Relaxed surfaces of ZnIn2SnO6 (R3)

Miller indices refer to the conventional cell with roughly a = 5.5 Å, c = 14.5 Å. A slab's termination, or an adsorbate's site, needn't be the most stable one. Unless it was free, the lattice is the bulk crystal's, which may come from another functional.

A (0001) slab (6 In, 18 O, 3 Sn and 3 Zn atoms), relaxed in r2SCAN with the first 10 atoms held:
30
Lattice="5.3984 0 0 -2.6992 4.6751 0 0 0 27.8528" pbc="T T F"
In 0 3.117 11.946
O 3.759 0.093 12.757
O 0.9 1.374 12.757
O 3.439 3.209 12.757
Sn 2.699 1.558 13.692
In 0 0 14.281
O 1.954 0.155 15.112
O 4.287 1.614 15.112
O 1.857 2.906 15.112
Zn 0 3.117 15.907
O 3.398 0.053 7.948
O 1.046 1.706 7.948
O 3.654 2.916 7.948
In 0 0 8.072
Sn 0 3.117 8.925
In 2.699 1.558 9.41
O -0.725 1.649 10.267
O 1.634 3.223 10.267
O -0.909 4.478 10.267
Zn 0 0 11.33
In 2.699 1.558 16.784
O 0.72 1.606 17.482
O -1.668 3.249 17.482
O 0.948 4.495 17.482
Sn 0 0 18.621
In 0 3.117 18.963
O 1.661 0.029 19.825
O 4.543 1.424 19.825
O 1.894 3.222 19.825
Zn 2.699 1.558 20.074

A (0001) slab (6 In, 18 O, 3 Sn and 3 Zn atoms), relaxed in r2SCAN with the first 10 atoms held:
30
Lattice="5.3984 0 0 -2.6992 4.6751 0 0 0 27.8528" pbc="T T F"
In 0 3.117 11.946
O 3.759 0.093 12.757
O 0.9 1.374 12.757
O 3.439 3.209 12.757
Sn 2.699 1.558 13.692
In 0 0 14.281
O 1.954 0.155 15.112
O 4.287 1.614 15.112
O 1.857 2.906 15.112
Zn 0 3.117 15.907
O 3.404 0.055 7.956
O 1.045 1.7 7.956
O 3.649 2.92 7.956
In 0 0 8.175
Sn 0 3.117 8.915
In 2.699 1.558 9.408
O -0.718 1.639 10.258
O 1.638 3.233 10.258
O -0.92 4.477 10.258
Zn 0 0 11.356
In 2.699 1.558 16.8
O 0.715 1.605 17.471
O -1.666 3.253 17.471
O 0.951 4.492 17.471
Sn 0 0 18.623
In 0 3.117 18.962
O 1.663 0.03 19.816
O 4.541 1.425 19.816
O 1.894 3.22 19.816
Zn 2.699 1.558 20.083

A (10-17) slab (12 In, 36 O, 6 Sn and 6 Zn atoms), relaxed in r2SCAN with the first 24 atoms held:
60
Lattice="5.3984 0 0 -2.6992 11.9082 0 0 0 26.4825" pbc="T T F"
In 0 5.104 11.343
O 0.9 7.026 11.299
O 1.954 1.462 11.505
Zn 2.699 3.35 11.464
O -1.64 8.2 11.813
Sn 0 11.515 12.243
In 0 1.271 12.328
O 4.556 3.225 12.277
O 0.74 9.628 12.438
O 1.588 4.408 12.795
In 2.699 9.387 13.218
O -1.799 11.309 13.174
Zn 0 7.633 13.339
O -0.746 5.745 13.38
O 3.759 0.574 13.688
Sn 0 3.889 14.118
In 2.699 5.553 14.203
O 1.857 7.508 14.152
O 0.74 2.002 14.313
O -1.111 8.69 14.67
O 3.599 3.684 15.049
In 2.699 1.762 15.093
Zn 0 0.008 15.213
O 1.954 10.027 15.255
O 1.711 2.999 7.442
O -0.751 4.576 7.828
Zn -0.039 6.271 8.31
Sn 0.099 2.812 8.521
In 2.699 4.442 8.562
O 1.831 6.355 8.555
O 0.553 0.774 8.778
O -1.021 7.695 9.069
O 3.706 2.549 9.41
In 2.502 0.897 9.482
O 1.947 9.178 9.696
Zn 2.707 10.944 9.758
O 1.078 3.773 10.068
Sn 2.701 7.28 10.18
O -0.775 10.86 10.346
In 0.019 8.859 10.459
O 3.453 5.328 10.557
O 4.251 0.134 10.96
O 1.094 4.855 15.558
Sn 2.694 8.15 15.958
In 0.01 9.798 16.203
O -0.935 11.772 16.208
O 3.402 6.255 16.275
O 4.334 1.156 16.527
Zn 3.02 4.208 16.949
In 0.015 6.058 16.874
O 0.926 7.88 16.922
O 1.963 2.569 17.17
O -1.696 9.124 17.429
O -0.674 4.408 17.9
Sn 2.834 0.769 18.004
O 0.833 10.74 18.047
In 2.852 10.869 18.025
In 0.038 2.419 18.058
O 1.054 0.539 18.888
O 3.926 1.773 19.262

A (10-14) slab (8 In, 24 O, 4 Sn and 4 Zn atoms), relaxed in r2SCAN with the first 18 atoms held:
40
Lattice="5.3984 0 0 0 7.8526 0 0 0 25.6649" pbc="T T F"
O 1.954 2.309 10.901
O 3.439 6.305 10.913
Sn 2.699 0.331 11.175
Zn 2.699 4.153 11.311
In 0 5.885 11.613
In 0 1.927 11.655
O 0.9 7.762 12.029
O 4.556 3.837 12.071
O 3.759 0.926 12.808
O 1.588 4.862 12.856
O 4.653 6.02 13.744
O 0.74 2.164 13.757
Sn 0 4.043 14.018
Zn 0 0.012 14.155
In 2.699 1.744 14.456
In 2.699 5.638 14.498
O 3.599 3.62 14.873
O 1.857 7.548 14.914
O 1.703 5.115 7.239
O 0.68 2.456 8.099
O 4.745 6.474 8.18
Sn 0.189 4.496 8.293
Zn 0.074 0.366 8.653
In 2.793 6.031 8.728
In 2.601 2.27 8.83
O 3.755 3.99 8.977
O 1.966 0.151 9.149
O 4.26 1.194 9.994
O 1.155 5.011 10.037
O 1.083 4.628 15.636
O 4.265 0.772 15.651
O 3.392 5.821 16.633
O 1.878 1.931 16.678
Zn 2.955 3.602 16.847
Sn 2.705 7.768 16.929
In 5.373 5.464 17.237
In 5.322 1.508 17.43
O 4.682 3.554 17.749
O 0.915 7.231 17.673
O 3.815 0.537 18.416

A (01-12) slab (6 In, 18 O, 3 Sn and 3 Zn atoms), relaxed in r2SCAN with the first 10 atoms held:
30
Lattice="5.3984 0 0 0 5.7027 0 0 0 24.5485" pbc="T T F"
O 4.556 2.382 11.09
O 3.599 5.275 11.085
Zn 2.699 3.163 11.347
Sn 0 0.456 11.441
O 1.588 1.676 12.171
O 1.06 4.575 12.158
In 2.699 0.098 13.069
In 0 2.993 13.097
O 4.653 0.879 13.393
O 3.439 3.723 13.463
O 0.919 1.966 7.25
O 1.858 4.844 7.194
Zn 0.183 0.072 7.578
Sn 2.569 3.016 7.607
O 3.759 1.453 8.169
O 4.295 4.235 8.15
In 5.367 2.66 9.121
In 2.733 5.548 9.133
O 1.941 3.426 9.538
O 0.75 0.548 9.575
O 0.906 2.733 14.966
O 1.827 5.53 14.956
Zn 5.342 0.591 15.319
Sn 2.694 3.618 15.37
O 3.7 2.017 16.165
O 4.258 4.806 16.205
In 2.49 0.445 16.927
In 0.061 3.166 16.924
O 1.897 4.111 17.271
O 0.654 1.232 17.351
